Relaxed structures from a DFT study of the aqueous cleavage of the Si-N bond of SiH-NH at a corner of the cage Si4(NH)6, whose other corners bear H (a cluster model of silicon nitride) by H3PO4; 3 further explicit waters

They can include metastable forms and fragments. Learned potentials proposed many of the starting structures.

The reactants' complex (19 H, 6 N, 7 O, 1 P and 4 Si atoms, singlet), relaxed in B3LYP-D4 in a continuum of water:
37
pbc="F F F"
N 0.493 3.564 -0.294
Si 0.775 2.015 0.422
N -0.813 1.34 0.797
Si -1.964 1.346 -0.501
N -2.034 2.908 -1.193
Si -0.521 3.622 -1.702
N 0.221 2.524 -2.849
Si 0.531 0.933 -2.3
N 1.398 0.978 -0.825
N -1.128 0.267 -1.742
O -0.382 -1.282 1.769
P 0.182 -2.323 0.686
O 1.66 -1.814 0.346
O -0.597 -2.194 -0.601
O 0.206 -3.664 1.358
O 3.272 -1.9 2.435
O -3.336 -2.454 -0.589
O 1.848 -3.969 3.475
H 1.328 4.153 -0.365
H 1.629 2.062 1.617
H -1.219 1.726 1.658
H -3.268 0.764 -0.172
H -2.86 3.145 -1.747
H -0.704 4.961 -2.277
H -0.049 2.615 -3.831
H 1.034 0.002 -3.315
H 1.705 0.052 -0.495
H -0.966 -0.695 -1.331
H -0.535 -0.363 1.415
H 2.302 -1.836 1.122
H -1.753 0.128 -2.549
H 4.168 -2.196 2.216
H 2.853 -2.659 2.918
H -2.353 -2.368 -0.554
H -3.662 -1.743 -0.019
H 1.186 -3.892 2.737
H 1.356 -3.753 4.282

The products' complex (19 H, 6 N, 7 O, 1 P and 4 Si atoms, singlet), relaxed in B3LYP-D4 in a continuum of water:
37
pbc="F F F"
N 1.481 2.547 -1.296
Si 2.329 1.056 -1.12
N 1.417 -0.211 -1.939
Si -0.298 -0.147 -2.047
N -0.922 1.195 -1.202
Si -0.08 2.574 -0.55
N 0.199 2.417 1.146
Si 1.428 1.463 1.857
N 2.325 0.752 0.574
N -1.02 -1.584 -1.176
O -0.441 -1.554 3.98
P 0.113 -1.163 2.651
O 1.284 -2.181 2.28
O 0.86 0.247 2.838
O -0.839 -1.053 1.483
O -3.072 0.385 1.101
O -3.791 -0.976 -1.16
O 1.985 -2.56 -0.249
H 1.549 2.983 -2.218
H 3.673 1.063 -1.722
H 1.876 -0.616 -2.759
H -0.752 -0.341 -3.436
H -1.875 1.073 -0.849
H -0.836 3.814 -0.806
H -0.369 2.99 1.772
H 2.234 2.254 2.805
H -4.436 -1.67 -0.96
H -0.829 -1.517 -0.14
H 1.841 -1.782 -0.833
H 2.808 -0.107 0.847
H -2.247 -0.114 1.344
H 2.936 -2.742 -0.303
H -3.656 -0.489 -0.308
H 1.526 -2.254 1.31
H -3.655 0.31 1.87
H -2.062 -1.571 -1.265
H -0.683 -2.492 -1.517

A reactant or product on its own (13 H, 6 N, 4 O, 1 P and 4 Si atoms, singlet), relaxed in B3LYP-D4 in a continuum of water:
28
pbc="F F F"
N 2.514 -0.567 -0.705
Si 1.048 -0.878 -1.777
N 0.186 0.594 -1.812
Si -1.452 0.914 -1.317
N -2.249 -0.618 -1.284
Si -1.454 -1.827 -0.338
N 0.1 -2.103 -1.077
N -1.303 -1.094 1.219
Si -1.521 0.53 1.72
O -0.26 0.958 2.727
P 1.294 1.23 2.405
O 1.934 1.861 3.593
O 1.217 2.337 1.231
O 1.899 -0.037 1.863
N -1.491 1.526 0.311
H 3.088 0.214 -1.05
H 2.243 -0.33 0.3
H 1.687 -1.273 -3.045
H 0.752 1.418 -2.034
H -2.081 1.896 -2.215
H -2.594 -0.947 -2.189
H -2.159 -3.12 -0.292
H 0.469 -3.056 -1.096
H -0.83 -1.675 1.914
H -2.711 0.781 2.549
H 0.446 2.195 0.637
H 3.142 -1.381 -0.659
H -1.915 2.45 0.42
